Relaxed point defects in LaCuOS (P4/nmm)

Each is one defect in a periodic cell, named by the atoms that it adds and removes. Nearby atoms may have rearranged, and its site needn't be the most stable one. Unless it was free, the lattice is the bulk crystal's, which may come from another functional.

Na in place of one Cu atom (Cu15La16NaO16S16), loosely relaxed in r2SCAN:
64
Lattice="-7.9599 -7.9599 0 7.9599 -7.9599 0 0 -7.9599 8.5332" pbc="T T T"
Cu 0.926 -12.86 0.011
Cu -2.908 -9.022 0.009
Cu 1.015 -8.938 0.004
Cu 4.967 -8.935 0.011
Na -4.975 -6.96 0
Cu -0.93 -6.964 0.023
Cu 6.888 -6.955 0.024
Cu 1.014 -4.989 0.006
Cu 4.963 -4.986 0.009
Cu -2.91 -4.902 0.007
Cu 0.93 -1.065 0.004
S -1.015 -12.924 1.368
S 2.993 -12.78 1.359
S -4.968 -9.1 1.362
S -0.962 -8.96 1.365
S 6.948 -8.959 1.365
S 2.99 -8.921 1.369
S -0.964 -4.966 1.365
S 2.989 -5.001 1.368
La -2.997 -14.921 3.012
La 0.983 -14.92 2.998
La -6.958 -10.951 3.005
La -2.99 -10.953 3.004
La 1.006 -10.929 2.993
La 4.976 -10.927 3.006
La -2.957 -6.967 3.007
La 1.005 -6.966 3.015
O -0.984 -14.922 4.245
O 2.986 -14.919 4.228
O 4.97 -12.936 4.249
O -2.986 -16.907 4.277
O 1 -16.905 4.251
O -4.977 -14.923 4.293
O -6.956 -12.936 4.281
O -2.982 -12.934 4.274
O 0.996 -12.932 4.252
O -4.975 -10.951 4.285
O -0.991 -10.945 4.261
O 2.984 -10.936 4.283
O 6.967 -10.943 4.26
O -2.985 -8.951 4.253
O 1.002 -8.954 4.279
O -1.002 -6.96 4.25
La -0.989 -16.915 5.525
La 2.988 -16.898 5.516
La -4.964 -12.919 5.522
La -0.993 -12.937 5.535
La 2.985 -12.946 5.523
La 6.951 -12.932 5.524
La 2.989 -8.966 5.524
La -1.006 -8.946 5.526
S -2.984 -18.928 7.166
S 0.986 -18.881 7.163
S -7.115 -14.922 7.168
S -2.839 -14.923 7.165
S 1.019 -14.924 7.156
S 4.942 -14.922 7.159
S 0.983 -10.969 7.161
S -2.982 -10.916 7.165
Cu -0.998 -18.903 8.519
Cu 2.983 -18.825 8.489
Cu 2.98 -14.921 8.524
Cu 2.975 -11.008 8.488
Cu -0.999 -10.94 8.521

Na in place of one Cu atom (Cu15La16NaO16S16, charge +2), relaxed in r2SCAN:
64
Lattice="-7.9599 -7.9599 0 7.9599 -7.9599 0 0 -7.9599 8.5332" pbc="T T T"
Cu 0.896 -12.89 0.01
Cu 2.991 -10.769 0.015
Na -4.986 -6.983 0.023
Cu 6.888 -6.991 0.046
Cu -0.942 -2.972 0.027
Cu 0.894 -1.055 0.026
Cu 4.978 -8.871 0.054
Cu -2.857 -4.906 0.062
S 3.021 -12.755 1.326
S -1.011 -9.001 1.294
S -1.035 -12.939 1.373
S -4.982 -9.12 1.381
S 6.934 -8.969 1.428
S 2.981 -8.87 1.383
S -0.919 -4.975 1.373
S 2.994 -4.989 1.359
La 0.831 -7.13 2.71
La 0.979 -14.928 2.981
La -2.96 -14.839 2.982
La -2.983 -10.951 3.021
La 0.996 -10.972 2.974
La -6.873 -10.929 2.987
La 4.978 -10.932 3.032
La -3.003 -6.96 2.986
O 0.999 -16.925 4.235
O -0.998 -14.925 4.225
O 2.978 -14.917 4.227
O 1.003 -12.941 4.243
O 1.012 -8.938 4.202
O -0.991 -6.947 4.186
O -3.1 -16.8 4.277
O -5.438 -14.469 4.316
O -6.508 -13.393 4.315
O -2.996 -12.947 4.344
O 4.983 -12.936 4.272
O 7.071 -11.052 4.268
O -0.989 -10.945 4.262
O 2.981 -10.922 4.294
O -2.988 -8.943 4.252
O -4.983 -10.961 4.357
La -0.996 -16.914 5.498
La 2.987 -16.858 5.535
La -0.945 -12.935 5.542
La 2.982 -12.942 5.531
La -1.004 -8.95 5.511
La 2.894 -9.002 5.548
La 6.92 -13.019 5.561
La -4.773 -12.723 5.844
S -2.977 -18.926 7.105
S -2.88 -14.919 7.133
S 0.997 -18.914 7.158
S -7.129 -14.945 7.188
S 0.999 -14.936 7.167
S 4.956 -14.904 7.152
S -2.925 -10.86 7.239
S 1.004 -10.946 7.157
Cu -1.019 -18.954 8.476
Cu -2.956 -17.019 8.505
Cu 0.998 -16.944 8.479
Cu -0.996 -14.921 8.497
Cu 2.99 -14.888 8.499
Cu 1.037 -12.925 8.51
Cu 4.958 -12.92 8.529
Cu 3.014 -11.005 8.482
